Relaxed crystal structures

Ba24Mn7TaO40 (I-4m2), relaxed in r2SCAN+U:
{"group": "I-4m2", "cell": {"a": 10.241, "c": 24.008}, "sites": [["Ba", "8g", 0.2491, 0.2491, 0], ["Ba", "8h", 0.2421, 0.7421, 0.25], ["Ba", "8i", 0.1744, 0, 0.1242], ["Ba", "8i", 0.1768, 0, 0.6253], ["Ba", "8i", 0.317, 0, 0.3782], ["Ba", "8i", 0.322, 0, 0.876], ["Mn", "2a", 0, 0, 0], ["Mn", "2b", 0, 0, 0.5], ["Mn", "2c", 0, 0.5, 0.25], ["Mn", "4e", 0, 0, 0.2496], ["Mn", "4f", 0, 0.5, 0.5001], ["Ta", "2d", 0, 0.5, 0.75], ["O", "8i", 0.1297, 0, 0.4512], ["O", "8i", 0.1302, 0, 0.9513], ["O", "8i", 0.1345, 0, 0.7995], ["O", "8i", 0.1366, 0, 0.3006], ["O", "8i", 0.3562, 0, 0.204], ["O", "8i", 0.3698, 0, 0.0491], ["O", "8i", 0.3698, 0, 0.5487], ["O", "8i", 0.37, 0, 0.7012], ["O", "16j", 0.2497, 0.25, 0.8776]]}

Ba24Mn7GaO40 (I-4m2), relaxed in r2SCAN+U:
{"group": "I-4m2", "cell": {"a": 10.249, "c": 23.748}, "sites": [["Ba", "8g", 0.2451, 0.2451, 0], ["Ba", "8h", 0.2575, 0.7575, 0.25], ["Ba", "8i", 0.1782, 0, 0.8746], ["Ba", "8i", 0.1811, 0, 0.3739], ["Ba", "8i", 0.3231, 0, 0.6258], ["Ba", "8i", 0.3236, 0, 0.1259], ["Mn", "2a", 0, 0, 0], ["Mn", "2b", 0, 0, 0.5], ["Mn", "2c", 0, 0.5, 0.25], ["Mn", "4e", 0, 0, 0.2501], ["Mn", "4f", 0, 0.5, 0.5003], ["Ga", "2d", 0, 0.5, 0.75], ["O", "8i", 0.1292, 0, 0.2002], ["O", "8i", 0.1293, 0, 0.7002], ["O", "8i", 0.1303, 0, 0.0491], ["O", "8i", 0.1333, 0, 0.542], ["O", "8i", 0.3563, 0, 0.2972], ["O", "8i", 0.37, 0, 0.9509], ["O", "8i", 0.3708, 0, 0.4502], ["O", "8i", 0.3709, 0, 0.7999], ["O", "16j", 0.249, 0.2498, 0.3782]]}

Ba24Mn7GeO40 (I-4m2), relaxed in r2SCAN+U:
{"group": "I-4m2", "cell": {"a": 10.234, "c": 23.812}, "sites": [["Ba", "8g", 0.2496, 0.2496, 0], ["Ba", "8h", 0.25, 0.75, 0.25], ["Ba", "8i", 0.178, 0, 0.1256], ["Ba", "8i", 0.178, 0, 0.6248], ["Ba", "8i", 0.3213, 0, 0.375], ["Ba", "8i", 0.3221, 0, 0.875], ["Mn", "2a", 0, 0, 0], ["Mn", "2b", 0, 0, 0.5], ["Mn", "2c", 0, 0.5, 0.25], ["Mn", "4e", 0, 0, 0.2506], ["Mn", "4f", 0, 0.5, 0.5004], ["Ge", "2d", 0, 0.5, 0.75], ["O", "8i", 0.1294, 0, 0.3001], ["O", "8i", 0.1304, 0, 0.4509], ["O", "8i", 0.1303, 0, 0.7987], ["O", "8i", 0.1302, 0, 0.9508], ["O", "8i", 0.3624, 0, 0.2055], ["O", "8i", 0.37, 0, 0.0498], ["O", "8i", 0.3699, 0, 0.5488], ["O", "8i", 0.3699, 0, 0.7007], ["O", "16j", 0.2495, 0.2503, 0.6244]]}

Ba24Mn7O36(AsO4) (Imm2), relaxed in r2SCAN+U:
{"group": "Imm2", "cell": {"a": 10.229, "b": 10.259, "c": 23.969}, "sites": [["Ba", "4c", 0.1753, 0, 0], ["Ba", "4c", 0.1768, 0, 0.4995], ["Ba", "4c", 0.3179, 0, 0.2476], ["Ba", "4c", 0.3213, 0, 0.7481], ["Ba", "4d", 0, 0.1774, 0.248], ["Ba", "4d", 0, 0.1777, 0.7482], ["Ba", "4d", 0, 0.3189, 0.9996], ["Ba", "4d", 0, 0.3222, 0.4998], ["Ba", "8e", 0.242, 0.246, 0.1172], ["Ba", "8e", 0.2434, 0.2564, 0.369], ["Mn", "2a", 0, 0, 0.1264], ["Mn", "2a", 0, 0, 0.3742], ["Mn", "2a", 0, 0, 0.6244], ["Mn", "2a", 0, 0, 0.8745], ["Mn", "2b", 0, 0.5, 0.124], ["Mn", "2b", 0, 0.5, 0.3746], ["Mn", "2b", 0, 0.5, 0.6251], ["As", "2b", 0, 0.5, 0.8743], ["O", "4c", 0.1287, 0, 0.3248], ["O", "4c", 0.1294, 0, 0.6741], ["O", "4c", 0.1295, 0, 0.8251], ["O", "4c", 0.1368, 0, 0.1757], ["O", "4c", 0.3665, 0, 0.4163], ["O", "4c", 0.3696, 0, 0.9235], ["O", "4c", 0.3706, 0, 0.0755], ["O", "4c", 0.3709, 0, 0.5745], ["O", "4d", 0, 0.1281, 0.5745], ["O", "4d", 0, 0.1293, 0.9238], ["O", "4d", 0, 0.1302, 0.4235], ["O", "4d", 0, 0.1421, 0.0738], ["O", "4d", 0, 0.3675, 0.8323], ["O", "4d", 0, 0.3709, 0.1736], ["O", "4d", 0, 0.3709, 0.3253], ["O", "4d", 0, 0.371, 0.6747], ["O", "8e", 0.2491, 0.2485, 0.507], ["O", "8e", 0.2485, 0.2497, 0.761]]}

Ba24Mn7SiO40 (I-4m2), relaxed in r2SCAN+U:
{"group": "I-4m2", "cell": {"a": 10.231, "c": 23.729}, "sites": [["Ba", "8g", 0.2498, 0.2498, 0], ["Ba", "8h", 0.2526, 0.7526, 0.25], ["Ba", "8i", 0.1779, 0, 0.6251], ["Ba", "8i", 0.179, 0, 0.1263], ["Ba", "8i", 0.3224, 0, 0.374], ["Ba", "8i", 0.3221, 0, 0.8747], ["Mn", "2a", 0, 0, 0], ["Mn", "2b", 0, 0, 0.5], ["Mn", "2c", 0, 0.5, 0.25], ["Mn", "4e", 0, 0, 0.2505], ["Mn", "4f", 0, 0.5, 0.5005], ["Si", "2d", 0, 0.5, 0.75], ["O", "8i", 0.1295, 0, 0.3], ["O", "8i", 0.13, 0, 0.799], ["O", "8i", 0.1301, 0, 0.9505], ["O", "8i", 0.1306, 0, 0.4507], ["O", "8i", 0.37, 0, 0.05], ["O", "8i", 0.3698, 0, 0.5489], ["O", "8i", 0.37, 0, 0.7005], ["O", "8i", 0.3707, 0, 0.2088], ["O", "16j", 0.2489, 0.2511, 0.6253]]}

Ba24Mn7SbO40 (Imm2), relaxed in r2SCAN+U:
{"group": "Imm2", "cell": {"a": 10.242, "b": 10.262, "c": 24.151}, "sites": [["Ba", "4c", 0.1754, 0, 0], ["Ba", "4c", 0.1793, 0, 0.498], ["Ba", "4c", 0.3164, 0, 0.7452], ["Ba", "4c", 0.3246, 0, 0.2476], ["Ba", "4d", 0, 0.1754, 0.2476], ["Ba", "4d", 0, 0.1784, 0.7469], ["Ba", "4d", 0, 0.3161, 0.5012], ["Ba", "4d", 0, 0.3228, 0.9982], ["Ba", "8e", 0.233, 0.2618, 0.8653], ["Ba", "8e", 0.2483, 0.25, 0.1181], ["Mn", "2a", 0, 0, 0.1242], ["Mn", "2a", 0, 0, 0.3743], ["Mn", "2a", 0, 0, 0.6233], ["Mn", "2a", 0, 0, 0.8736], ["Mn", "2b", 0, 0.5, 0.1241], ["Mn", "2b", 0, 0.5, 0.6232], ["Mn", "2b", 0, 0.5, 0.8756], ["Sb", "2b", 0, 0.5, 0.3742], ["O", "4c", 0.1291, 0, 0.8242], ["O", "4c", 0.1301, 0, 0.173], ["O", "4c", 0.1297, 0, 0.3248], ["O", "4c", 0.1306, 0, 0.6718], ["O", "4c", 0.3565, 0, 0.9223], ["O", "4c", 0.3635, 0, 0.4244], ["O", "4c", 0.3714, 0, 0.0739], ["O", "4c", 0.3712, 0, 0.5751], ["O", "4d", 0, 0.129, 0.0751], ["O", "4d", 0, 0.1291, 0.4237], ["O", "4d", 0, 0.129, 0.5746], ["O", "4d", 0, 0.1296, 0.923], ["O", "4d", 0, 0.3573, 0.326], ["O", "4d", 0, 0.3585, 0.8229], ["O", "4d", 0, 0.3704, 0.6721], ["O", "4d", 0, 0.3706, 0.1734], ["O", "8e", 0.2485, 0.2506, 0.2566], ["O", "8e", 0.25, 0.2488, 0.0114]]}

Ba24Mn7AlO40 (I-4m2), relaxed in r2SCAN+U:
{"group": "I-4m2", "cell": {"a": 10.254, "c": 23.682}, "sites": [["Ba", "8g", 0.2495, 0.2495, 0], ["Ba", "8h", 0.2629, 0.7629, 0.25], ["Ba", "8i", 0.1768, 0, 0.6248], ["Ba", "8i", 0.1797, 0, 0.1261], ["Ba", "8i", 0.3186, 0, 0.8748], ["Ba", "8i", 0.3242, 0, 0.3743], ["Mn", "2a", 0, 0, 0], ["Mn", "2b", 0, 0, 0.5], ["Mn", "2c", 0, 0.5, 0.25], ["Mn", "4e", 0, 0, 0.2504], ["Mn", "4f", 0, 0.5, 0.0007], ["Al", "2d", 0, 0.5, 0.75], ["O", "8i", 0.1292, 0, 0.3004], ["O", "8i", 0.129, 0, 0.7993], ["O", "8i", 0.1299, 0, 0.4505], ["O", "8i", 0.1305, 0, 0.9508], ["O", "8i", 0.3619, 0, 0.2053], ["O", "8i", 0.3677, 0, 0.7073], ["O", "8i", 0.3703, 0, 0.0489], ["O", "8i", 0.3706, 0, 0.5504], ["O", "16j", 0.2483, 0.2502, 0.3761]]}

Ba24Mn7NbO40 (I-4m2), relaxed in r2SCAN+U:
{"group": "I-4m2", "cell": {"a": 10.24, "c": 24}, "sites": [["Ba", "8g", 0.2492, 0.2492, 0], ["Ba", "8h", 0.2424, 0.7424, 0.25], ["Ba", "8i", 0.1744, 0, 0.1241], ["Ba", "8i", 0.1768, 0, 0.6253], ["Ba", "8i", 0.3172, 0, 0.378], ["Ba", "8i", 0.3221, 0, 0.876], ["Mn", "2a", 0, 0, 0], ["Mn", "2b", 0, 0, 0.5], ["Mn", "2c", 0, 0.5, 0.25], ["Mn", "4e", 0, 0, 0.2495], ["Mn", "4f", 0, 0.5, 0.5001], ["Nb", "2d", 0, 0.5, 0.75], ["O", "8i", 0.1297, 0, 0.4511], ["O", "8i", 0.1301, 0, 0.9513], ["O", "8i", 0.1344, 0, 0.7996], ["O", "8i", 0.1366, 0, 0.3005], ["O", "8i", 0.3564, 0, 0.2039], ["O", "8i", 0.3698, 0, 0.0491], ["O", "8i", 0.3697, 0, 0.5487], ["O", "8i", 0.37, 0, 0.7012], ["O", "16j", 0.2497, 0.25, 0.8776]]}

Ba24Mn7SiO40 (I-4m2), relaxed in HSE06:
{"group": "I-4m2", "cell": {"a": 10.242, "c": 23.618}, "sites": [["Ba", "8g", 0.2497, 0.2497, 0], ["Ba", "8h", 0.2534, 0.7534, 0.25], ["Ba", "8i", 0.1793, 0, 0.6252], ["Ba", "8i", 0.1801, 0, 0.1261], ["Ba", "8i", 0.3209, 0, 0.3743], ["Ba", "8i", 0.3209, 0, 0.8745], ["Mn", "2a", 0, 0, 0], ["Mn", "2b", 0, 0, 0.5], ["Mn", "2c", 0, 0.5, 0.25], ["Mn", "4e", 0, 0, 0.2504], ["Mn", "4f", 0, 0.5, 0.5004], ["Si", "2d", 0, 0.5, 0.75], ["O", "8i", 0.1284, 0, 0.2998], ["O", "8i", 0.1294, 0, 0.4509], ["O", "8i", 0.1287, 0, 0.7989], ["O", "8i", 0.129, 0, 0.9508], ["O", "8i", 0.3711, 0, 0.0497], ["O", "8i", 0.371, 0, 0.2087], ["O", "8i", 0.3709, 0, 0.5488], ["O", "8i", 0.3712, 0, 0.7007], ["O", "16j", 0.2487, 0.2512, 0.8748]]}
